Relaxed crystal structures

Hf7Ni3 (P63mc), relaxed in r2SCAN:
{"group": "P6_3mc", "cell": {"a": 8.821, "c": 5.61}, "sites": [["Hf", "2b", "1/3", "2/3", 0], ["Hf", "6c", 0.1324, 0.8676, 0.1735], ["Hf", "6c", 0.4599, 0.5401, 0.481], ["Ni", "6c", 0.1887, 0.8113, 0.7401]]}

Mg7Ga3 (P63mc), relaxed in r2SCAN:
{"group": "P6_3mc", "cell": {"a": 9.27, "c": 5.632}, "sites": [["Mg", "2b", "1/3", "2/3", 0], ["Mg", "6c", 0.1286, 0.8714, 0.1932], ["Mg", "6c", 0.4689, 0.5311, 0.4232], ["Ga", "6c", 0.1913, 0.8087, 0.7191]]}

Li3In7 (P63mc), relaxed in r2SCAN:
{"group": "P6_3mc", "cell": {"a": 9.49, "c": 5.926}, "sites": [["In", "2b", "1/3", "2/3", 0], ["In", "6c", 0.115, 0.885, 0.174], ["In", "6c", 0.4835, 0.5165, 0.3102], ["Li", "6c", 0.21, 0.79, 0.6182]]}

CaMg6Zn3 (P63mc), relaxed in r2SCAN:
{"group": "P6_3mc", "cell": {"a": 9.657, "c": 5.471}, "sites": [["Ca", "2b", "1/3", "2/3", 0], ["Mg", "6c", 0.1263, 0.8737, 0.2276], ["Mg", "6c", 0.462, 0.538, 0.4788], ["Zn", "6c", 0.1814, 0.8186, 0.7362]]}

Mg6AgZn3 (P63mc), relaxed in r2SCAN:
{"group": "P6_3mc", "cell": {"a": 8.326, "c": 6.423}, "sites": [["Ag", "2b", "1/3", "2/3", 0], ["Mg", "6c", 0.1264, 0.8736, 0.0459], ["Mg", "6c", 0.4653, 0.5347, 0.3276], ["Zn", "6c", 0.2226, 0.7774, 0.6549]]}

LiMg6Ga3 (P63mc), relaxed in PBEsol:
{"group": "P6_3mc", "cell": {"a": 8.306, "c": 6.716}, "sites": [["Li", "2b", "1/3", "2/3", 0], ["Mg", "6c", 0.1251, 0.8749, 0.0585], ["Mg", "6c", 0.46, 0.54, 0.3506], ["Ga", "6c", 0.2209, 0.7791, 0.6843]]}

CaIn9 (P63mc), relaxed in PBEsol:
{"group": "P6_3mc", "cell": {"a": 8.883, "c": 7.866}, "sites": [["Ca", "2b", "1/3", "2/3", 0], ["In", "6c", 0.119, 0.881, 0.0194], ["In", "6c", 0.4548, 0.5452, 0.3431], ["In", "6c", 0.2096, 0.7904, 0.6654]]}

Li3Mg4Al3 (P63/mmc), relaxed in r2SCAN:
{"group": "P6_3/mmc", "cell": {"a": 8.953, "c": 5.359}, "sites": [["Li", "6g", 0.5, 0, 0], ["Mg", "2c", "1/3", "2/3", 0.25], ["Mg", "6h", 0.1266, 0.2532, 0.25], ["Al", "6h", 0.7715, 0.543, 0.25]]}

Mg3Zn7 (P63/mmc), relaxed in r2SCAN:
{"group": "P6_3/mmc", "cell": {"a": 8.569, "c": 5.147}, "sites": [["Mg", "6h", 0.131, 0.262, 0.25], ["Zn", "2c", "1/3", "2/3", 0.25], ["Zn", "6g", 0.5, 0, 0], ["Zn", "6h", 0.7788, 0.5576, 0.25]]}

Mg6Zn3Ga (P63mc), relaxed in r2SCAN:
{"group": "P6_3mc", "cell": {"a": 8.27, "c": 6.466}, "sites": [["Ga", "2b", "1/3", "2/3", 0], ["Mg", "6c", 0.1263, 0.8737, 0.0509], ["Mg", "6c", 0.4641, 0.5359, 0.3367], ["Zn", "6c", 0.2232, 0.7768, 0.6657]]}

Mg6Zn3Ga (P63mc), relaxed in revTPSS:
{"group": "P6_3mc", "cell": {"a": 8.26, "c": 6.461}, "sites": [["Ga", "2b", "1/3", "2/3", 0], ["Mg", "6c", 0.1258, 0.8742, 0.0511], ["Mg", "6c", 0.4638, 0.5362, 0.3368], ["Zn", "6c", 0.2238, 0.7762, 0.6665]]}

Mg6HgZn3 (P63mc), relaxed in r2SCAN:
{"group": "P6_3mc", "cell": {"a": 8.27, "c": 6.659}, "sites": [["Hg", "2b", "1/3", "2/3", 0], ["Mg", "6c", 0.126, 0.874, 0.03], ["Mg", "6c", 0.4655, 0.5345, 0.3223], ["Zn", "6c", 0.2228, 0.7772, 0.6425]]}

Mg6AuAl3 (P63mc), relaxed in PBEsol:
{"group": "P6_3mc", "cell": {"a": 8.434, "c": 6.627}, "sites": [["Au", "2b", "1/3", "2/3", 0], ["Mg", "6c", 0.1276, 0.8724, 0.051], ["Mg", "6c", 0.4578, 0.5422, 0.3235], ["Al", "6c", 0.2235, 0.7765, 0.6678]]}

Mg7Ga3 (P63mc), relaxed in r2SCAN:
{"group": "P6_3mc", "cell": {"a": 8.424, "c": 6.783}, "sites": [["Mg", "2b", "1/3", "2/3", 0], ["Mg", "6c", 0.1223, 0.8777, 0.0495], ["Mg", "6c", 0.4624, 0.5376, 0.3504], ["Ga", "6c", 0.2176, 0.7824, 0.6737]]}

LiMg6Ga3 (P63mc), relaxed in r2SCAN:
{"group": "P6_3mc", "cell": {"a": 8.316, "c": 6.727}, "sites": [["Li", "2b", "1/3", "2/3", 0], ["Mg", "6c", 0.1254, 0.8746, 0.0593], ["Mg", "6c", 0.4606, 0.5394, 0.3529], ["Ga", "6c", 0.2205, 0.7795, 0.6855]]}
